Relaxed structures: ScCsSe2O8

In ScCsSe2O8, every Se atom was replaced by Mo or Te. Each began in the structure of ScCsSe2O8, and the atoms and the lattice relaxed within its symmetry.

ScCsSe2O8 (P-3m1), unstable to distortion according to a learned potential, relaxed in HSE06 (VASP):
{"group": "P-3m1", "cell": {"a": 5.528, "c": 8.785}, "sites": [["Cs", "1a", 0, 0, 0], ["O", "2d", "1/3", "2/3", 0.1093], ["O", "6i", 0.1726, 0.3452, 0.3564], ["Sc", "1b", 0, 0, 0.5], ["Se", "2d", "1/3", "2/3", 0.2929]]}

ScCsSe2O8 (P-3m1), unstable to distortion according to a learned potential, relaxed in GAM (VASP):
{"group": "P-3m1", "cell": {"a": 5.576, "c": 8.734}, "sites": [["Cs", "1a", 0, 0, 0], ["O", "2d", "1/3", "2/3", 0.1022], ["O", "6i", 0.1714, 0.3427, 0.3529], ["Sc", "1b", 0, 0, 0.5], ["Se", "2d", "1/3", "2/3", 0.2889]]}

ScCsMo2O8 (P-3m1), relaxed in HSE06 (VASP):
{"group": "P-3m1", "cell": {"a": 5.838, "c": 8.274}, "sites": [["Cs", "1a", 0, 0, 0], ["Mo", "2d", "1/3", "2/3", 0.2834], ["O", "2d", "1/3", "2/3", 0.0765], ["O", "6i", 0.1672, 0.3343, 0.3502], ["Sc", "1b", 0, 0, 0.5]]}

ScCsMo2O8 (P-3m1), relaxed in PBEsol (VASP):
{"group": "P-3m1", "cell": {"a": 5.828, "c": 7.99}, "sites": [["Cs", "1a", 0, 0, 0], ["Mo", "2d", "1/3", "2/3", 0.2752], ["O", "2d", "1/3", "2/3", 0.0591], ["O", "6i", 0.1657, 0.3314, 0.3447], ["Sc", "1b", 0, 0, 0.5]]}

ScCsMo2O8 (P-3m1), relaxed in GAM (VASP):
{"group": "P-3m1", "cell": {"a": 5.863, "c": 8.286}, "sites": [["Cs", "1a", 0, 0, 0], ["Mo", "2d", "1/3", "2/3", 0.2816], ["O", "2d", "1/3", "2/3", 0.0745], ["O", "6i", 0.167, 0.334, 0.3488], ["Sc", "1b", 0, 0, 0.5]]}

ScCsTe2O8 (P-3m1), unstable to distortion according to a learned potential, relaxed in PBEsol (VASP):
{"group": "P-3m1", "cell": {"a": 5.827, "c": 8.301}, "sites": [["Cs", "1a", 0, 0, 0], ["O", "2d", "1/3", "2/3", 0.0555], ["O", "6i", 0.1623, 0.3245, 0.347], ["Sc", "1b", 0, 0, 0.5], ["Te", "2d", "1/3", "2/3", 0.2732]]}

ScCsTe2O8 (P-3m1), unstable to distortion according to a learned potential, relaxed in r2SCAN (VASP):
{"group": "P-3m1", "cell": {"a": 5.827, "c": 8.32}, "sites": [["Cs", "1a", 0, 0, 0], ["O", "2d", "1/3", "2/3", 0.0579], ["O", "6i", 0.1641, 0.3281, 0.3478], ["Sc", "1b", 0, 0, 0.5], ["Te", "2d", "1/3", "2/3", 0.2737]]}

ScCsTe2O8 (P-3m1), unstable to distortion according to a learned potential, relaxed in GAM (VASP):
{"group": "P-3m1", "cell": {"a": 5.851, "c": 8.638}, "sites": [["Cs", "1a", 0, 0, 0], ["O", "2d", "1/3", "2/3", 0.0733], ["O", "6i", 0.1642, 0.3284, 0.3518], ["Sc", "1b", 0, 0, 0.5], ["Te", "2d", "1/3", "2/3", 0.2814]]}

ScCsTe2O8 (P-3m1), held on the lattice of ScCsSe2O8, relaxed in HSE06 (VASP):
{"group": "P-3m1", "cell": {"a": 5.528, "c": 8.784}, "sites": [["Cs", "1a", 0, 0, 0], ["O", "2d", "1/3", "2/3", 0.0683], ["O", "6i", 0.16, 0.32, 0.3456], ["Sc", "1b", 0, 0, 0.5], ["Te", "2d", "1/3", "2/3", 0.2715]]}

ScCsTe2O8 (P-3m1), held on the lattice of ScCsSe2O8, relaxed in PBEsol (VASP):
{"group": "P-3m1", "cell": {"a": 5.539, "c": 8.488}, "sites": [["Cs", "1a", 0, 0, 0], ["O", "2d", "1/3", "2/3", 0.0479], ["O", "6i", 0.1576, 0.3151, 0.3389], ["Sc", "1b", 0, 0, 0.5], ["Te", "2d", "1/3", "2/3", 0.2611]]}

ScCsTe2O8 (P-3m1), held on the lattice of ScCsSe2O8, relaxed in r2SCAN (VASP):
{"group": "P-3m1", "cell": {"a": 5.543, "c": 8.502}, "sites": [["Cs", "1a", 0, 0, 0], ["O", "2d", "1/3", "2/3", 0.0508], ["O", "6i", 0.1594, 0.3188, 0.34], ["Sc", "1b", 0, 0, 0.5], ["Te", "2d", "1/3", "2/3", 0.2621]]}

ScCsTe2O8 (P-3m1), held on the lattice of ScCsSe2O8, relaxed in GAM (VASP):
{"group": "P-3m1", "cell": {"a": 5.576, "c": 8.734}, "sites": [["Cs", "1a", 0, 0, 0], ["O", "2d", "1/3", "2/3", 0.0634], ["O", "6i", 0.1596, 0.3193, 0.3435], ["Sc", "1b", 0, 0, 0.5], ["Te", "2d", "1/3", "2/3", 0.2691]]}
